Relaxed structures: Fm-3m Au(111) on R-3c Al6Ge5(10-11)

8 cells of Au(111) on 1 of Al6Ge5(10-11), with [3-2-1] along [1-10-1]; the film is strained by +1.1% and −1.8% in the plane and +0.5% along its normal. The learned potential PET-MAD placed the film on the substrate, for up to three pairs of terminations. DFT then relaxed up to 6 Å on each side of the interface, with the rest of the substrate held and the rest of the film rigid, and the same atoms of each slab alone.

The interface (36 Al, 40 Au and 30 Ge atoms), relaxed in r2SCAN+rVV10:
106
Lattice="7.6489 0 0 -0.8778 7.5983 0 0 0 46.08" pbc="T T F"
Ge 6.705 1.045 6.578
Ge 3.734 4.057 6.895
Al 6.128 3.393 6.953
Al 4.457 6.586 7.094
Ge -0.394 5.582 7.78
Al 1.026 0.563 7.993
Ge 2.398 2.587 8.587
Al 5.067 4.872 8.964
Al 6.184 1.142 9.147
Ge 3.461 6.913 9.392
Al 0.392 3.788 9.537
Al 1.079 6.358 9.925
Al 3.818 1.624 10.437
Ge 5.846 3.264 10.729
Ge 0.318 0.432 10.856
Al 4.148 5.343 11.359
Ge 1.823 4.623 11.757
Al 1.305 2.208 12.358
Ge 5.86 6.576 12.561
Ge 3.542 0.972 12.888
Al 5.129 3.052 13.098
Al -0.061 5.067 13.529
Al 2.443 6.189 13.751
Al 5.78 0.607 14.182
Ge -0.282 2.686 14.393
Ge 4.171 4.681 14.719
Al 1.955 1.45 14.923
Ge 0.559 6.633 15.524
Al 5.868 5.841 16.125
Ge 2.913 3.269 16.328
Ge 5.261 0.324 16.655
Al 7.145 2.139 16.866
Al 1.217 4.813 17.296
Al 2.043 7.429 17.518
Al 4.641 2.504 17.949
Ge 6.526 4.32 18.16
Ge 1.225 1.374 18.487
Al 5.041 6.4 18.69
Ge 2.701 5.608 19.291
Al 2.183 3.193 19.892
Ge 6.738 7.561 20.095
Ge 4.42 1.957 20.422
Al 6.007 4.037 20.633
Al 0.817 6.053 21.063
Al 3.321 7.174 21.285
Al 6.657 1.592 21.716
Ge 0.596 3.671 21.927
Ge 5.049 5.666 22.254
Al 2.833 2.436 22.457
Ge 2.339 0.034 23.072
Al 6.744 6.912 23.576
Ge 3.78 4.258 23.866
Ge 6.17 1.347 24.233
Al 0.431 3.124 24.404
Al 2.191 5.851 24.876
Al 3.8 0.873 25.118
Al 5.545 3.601 25.488
Ge -0.198 5.347 25.534
Ge 2.121 2.506 26.217
Al 5.853 7.211 26.197
Ge 3.554 6.606 26.889
Ge 0.419 1.179 27.598
Ge 5.969 2.581 27.763
Al 2.471 4.474 27.848
Al 3.719 1.242 27.948
Al -0.501 5.03 27.974
Au 6.51 6.933 29.566
Au 3.77 6.05 29.672
Au 2.423 0.279 29.894
Au 3.147 3.077 29.876
Au 5.784 4.129 29.899
Au 1.07 5.027 29.886
Au 5.279 1.185 29.998
Au 0.354 2.183 30
Au 7.012 5.339 32.227
Au 4.873 7.178 32.233
Au 0.813 0.546 32.304
Au 3.61 1.509 32.318
Au 6.367 2.506 32.317
Au 1.493 3.423 32.298
Au 4.225 4.403 32.269
Au 2.102 6.283 32.258
Au 6.843 0.85 34.636
Au 1.952 1.8 34.636
Au 4.711 2.75 34.636
Au -0.179 3.699 34.636
Au 2.579 4.649 34.636
Au 5.338 5.599 34.636
Au 0.448 6.549 34.636
Au 3.206 7.499 34.636
Au 2.456 0.211 37.021
Au 5.215 1.161 37.021
Au 0.324 2.111 37.021
Au 3.083 3.061 37.021
Au 5.841 4.011 37.021
Au 0.951 4.96 37.021
Au 3.71 5.91 37.021
Au 6.468 6.86 37.021
Au 0.822 0.522 39.464
Au 3.581 1.472 39.464
Au 6.34 2.422 39.464
Au 1.449 3.372 39.464
Au 4.208 4.322 39.464
Au 6.967 5.271 39.464
Au 2.076 6.221 39.464
Au 4.835 7.171 39.464

The slab of R-3c Al6Ge5(10-11) alone (36 Al and 30 Ge atoms), relaxed in r2SCAN+rVV10:
66
Lattice="7.6489 0 0 -0.8778 7.5983 0 0 0 35.84" pbc="T T F"
Ge 6.705 1.045 7.091
Ge 3.734 4.057 7.408
Al 6.128 3.393 7.466
Al 4.457 6.586 7.607
Ge -0.394 5.582 8.293
Al 1.026 0.563 8.506
Ge 2.398 2.587 9.1
Al 5.067 4.872 9.477
Al 6.184 1.142 9.661
Ge 3.461 6.913 9.905
Al 0.392 3.788 10.05
Al 1.079 6.358 10.438
Al 3.818 1.624 10.95
Ge 5.846 3.264 11.243
Ge 0.318 0.432 11.37
Al 4.148 5.343 11.873
Ge 1.823 4.623 12.27
Al 1.305 2.208 12.871
Ge 5.86 6.576 13.074
Ge 3.542 0.972 13.401
Al 5.129 3.052 13.612
Al -0.061 5.067 14.043
Al 2.443 6.189 14.264
Al 5.78 0.607 14.695
Ge -0.282 2.686 14.906
Ge 4.171 4.681 15.233
Al 1.955 1.45 15.436
Ge 0.559 6.633 16.037
Al 5.868 5.841 16.638
Ge 2.913 3.269 16.841
Ge 5.261 0.324 17.168
Al 7.145 2.139 17.379
Al 1.217 4.813 17.81
Al 2.043 7.429 18.032
Al 4.641 2.504 18.462
Ge 6.526 4.32 18.673
Ge 1.225 1.374 19
Al 5.041 6.4 19.203
Ge 2.701 5.608 19.804
Al 2.183 3.193 20.405
Ge 6.738 7.561 20.608
Ge 4.42 1.957 20.935
Al 6.007 4.037 21.146
Al 0.817 6.053 21.577
Al 3.321 7.174 21.799
Al 6.657 1.592 22.229
Ge 0.596 3.671 22.44
Ge 5.049 5.666 22.767
Al 2.833 2.436 22.97
Ge 2.414 0.041 23.622
Al 6.819 6.88 23.987
Ge 3.823 4.208 24.495
Ge 6.032 1.373 24.628
Al 0.378 3.034 24.899
Al 2.225 5.881 25.479
Al 3.825 0.858 25.822
Ge -0.165 5.302 25.946
Al 5.643 3.525 26.155
Al 5.889 7.344 26.392
Ge 1.795 2.055 26.746
Al 3.137 4.087 27.426
Ge 3.725 6.675 27.608
Al 6.531 5.642 28.226
Ge 0.44 0.598 28.431
Al 5.717 1.278 28.445
Ge 5.145 3.603 28.73

The strained slab of Fm-3m Au(111) alone (40 Au atoms), relaxed in r2SCAN+rVV10:
40
Lattice="7.6489 0 0 -0.8778 7.5983 0 0 0 23.04" pbc="T T F"
Au 2.479 0.279 6.729
Au 5.237 1.228 6.729
Au 0.347 2.178 6.729
Au 3.106 3.128 6.729
Au 5.865 4.077 6.729
Au 0.974 5.027 6.73
Au 3.733 5.977 6.73
Au 6.492 6.927 6.729
Au 0.847 0.596 9.151
Au 3.606 1.546 9.151
Au 6.365 2.496 9.151
Au 1.474 3.445 9.151
Au 4.232 4.395 9.151
Au 6.991 5.345 9.151
Au 2.101 6.295 9.151
Au 4.86 7.245 9.151
Au 6.866 0.916 11.525
Au 1.975 1.866 11.525
Au 4.734 2.816 11.525
Au -0.156 3.765 11.525
Au 2.602 4.715 11.525
Au 5.361 5.665 11.525
Au 0.471 6.615 11.525
Au 3.229 7.565 11.525
Au 2.479 0.277 13.91
Au 5.237 1.227 13.91
Au 0.347 2.177 13.91
Au 3.106 3.127 13.91
Au 5.864 4.076 13.91
Au 0.974 5.026 13.91
Au 3.733 5.976 13.91
Au 6.491 6.926 13.91
Au 0.845 0.588 16.354
Au 3.604 1.538 16.354
Au 6.363 2.488 16.354
Au 1.472 3.438 16.354
Au 4.231 4.388 16.354
Au 6.989 5.337 16.354
Au 2.099 6.287 16.354
Au 4.858 7.237 16.354
